Relaxed structures from a DFT study of these cases:
- perovskite SrZrO3 with 2 Ca for Sr in 8 formula units; one quasi-random cell, stress-free
- perovskite CaZrO3; stress-free

They can include metastable forms, forms that only their symmetry keeps from distorting, and reference structures, such as a clean host or a free molecule. Many lattices were held, and may come from another functional. Learned potentials proposed many of the starting structures, and made any amorphous part.

A crystal, started in the perovskite structure (CaSr3Zr4O12), loosely relaxed in PBEsol with the lattice free:
{"group": "Pm", "cell": {"a": 8.142, "b": 8.117, "c": 8.142, "beta": 90.91}, "sites": [["Ca", "1a", 0.0176, 0, 0.4765], ["Ca", "1a", 0.0296, 0, 0.9888], ["O", "1a", 0.1844, 0, 0.719], ["O", "1a", 0.274, 0, 0.3129], ["O", "1a", 0.6957, 0, 0.2275], ["O", "1a", 0.7897, 0, 0.8192], ["O", "1b", 0.2213, 0.5, 0.2041], ["O", "1b", 0.3004, 0.5, 0.7804], ["O", "1b", 0.7226, 0.5, 0.7033], ["O", "1b", 0.8024, 0.5, 0.2867], ["O", "2c", 0.0003, 0.1975, 0.2076], ["O", "2c", 0.0021, 0.2961, 0.7942], ["O", "2c", 0.2104, 0.2904, 0.5023], ["O", "2c", 0.2852, 0.2007, 0.0028], ["O", "2c", 0.5012, 0.2883, 0.292], ["O", "2c", 0.5018, 0.2046, 0.7171], ["O", "2c", 0.7131, 0.2938, 0.0048], ["O", "2c", 0.7999, 0.1995, 0.5055], ["Sr", "1a", 0.5175, 0, 0.9827], ["Sr", "1a", 0.5228, 0, 0.488], ["Sr", "1b", 0.4785, 0.5, 0.5167], ["Sr", "1b", 0.4886, 0.5, 0.0243], ["Sr", "1b", 0.9777, 0.5, 0.0178], ["Sr", "1b", 0.9882, 0.5, 0.53], ["Zr", "2c", 0.249, 0.2475, 0.7527], ["Zr", "2c", 0.2491, 0.2478, 0.2529], ["Zr", "2c", 0.7539, 0.2475, 0.2543], ["Zr", "2c", 0.7547, 0.2473, 0.755]]}

A crystal, started in the perovskite structure (CaSr3Zr4O12), relaxed in PBEsol with the lattice free:
{"group": "P2_1/m", "cell": {"a": 8.127, "b": 8.119, "c": 8.153, "beta": 90.89}, "sites": [["Ca", "2e", 0.0299, 0.25, 0.4862], ["O", "2e", 0.1885, 0.25, 0.2275], ["O", "2e", 0.2059, 0.75, 0.6903], ["O", "2e", 0.2803, 0.25, 0.7967], ["O", "2e", 0.3051, 0.75, 0.2723], ["O", "4f", 0.0018, 0.5538, 0.2981], ["O", "4f", 0.2087, 0.5367, 0.9984], ["O", "4f", 0.2885, 0.0451, 0.4992], ["O", "4f", 0.4988, 0.5463, 0.7847], ["Sr", "2e", 0.0144, 0.25, 0.9745], ["Sr", "2e", 0.4808, 0.75, 0.0147], ["Sr", "2e", 0.4856, 0.75, 0.5201], ["Zr", "4f", 0.2466, 0.5006, 0.7463], ["Zr", "4f", 0.2483, 0, 0.2515]]}

A crystal, started in the perovskite structure (CaSr3Zr4O12), relaxed in r2SCAN+rVV10 with the lattice free:
{"group": "P2_1/m", "cell": {"a": 8.147, "b": 8.142, "c": 8.172, "beta": 90.79}, "sites": [["Ca", "2e", 0.0291, 0.25, 0.4861], ["O", "2e", 0.19, 0.25, 0.2278], ["O", "2e", 0.2058, 0.75, 0.6918], ["O", "2e", 0.2801, 0.25, 0.7947], ["O", "2e", 0.3038, 0.75, 0.2717], ["O", "4f", 0.0018, 0.5526, 0.2984], ["O", "4f", 0.2087, 0.5355, 0.9983], ["O", "4f", 0.2887, 0.0438, 0.4991], ["O", "4f", 0.4988, 0.5453, 0.7847], ["Sr", "2e", 0.0139, 0.25, 0.9755], ["Sr", "2e", 0.4822, 0.75, 0.0143], ["Sr", "2e", 0.4859, 0.75, 0.5187], ["Zr", "4f", 0.2466, 0.5005, 0.7461], ["Zr", "4f", 0.2483, 0.5001, 0.2515]]}

A crystal, started in the perovskite structure (CaSr3Zr4O12), relaxed in LDA with the lattice free:
{"group": "P2_1/m", "cell": {"a": 8.056, "b": 8.046, "c": 8.088, "beta": 90.98}, "sites": [["Ca", "2e", 0.0322, 0.25, 0.4857], ["O", "2e", 0.1858, 0.25, 0.2267], ["O", "2e", 0.2048, 0.75, 0.6871], ["O", "2e", 0.2808, 0.25, 0.7983], ["O", "2e", 0.3069, 0.75, 0.2724], ["O", "4f", 0.0019, 0.5558, 0.2995], ["O", "4f", 0.2076, 0.5379, 0.9982], ["O", "4f", 0.2891, 0.0474, 0.4991], ["O", "4f", 0.4988, 0.5478, 0.7853], ["Sr", "2e", 0.0152, 0.25, 0.9727], ["Sr", "2e", 0.4797, 0.75, 0.0153], ["Sr", "2e", 0.4845, 0.75, 0.521], ["Zr", "4f", 0.2463, 0.5008, 0.746], ["Zr", "4f", 0.2481, 0.0002, 0.2514]]}
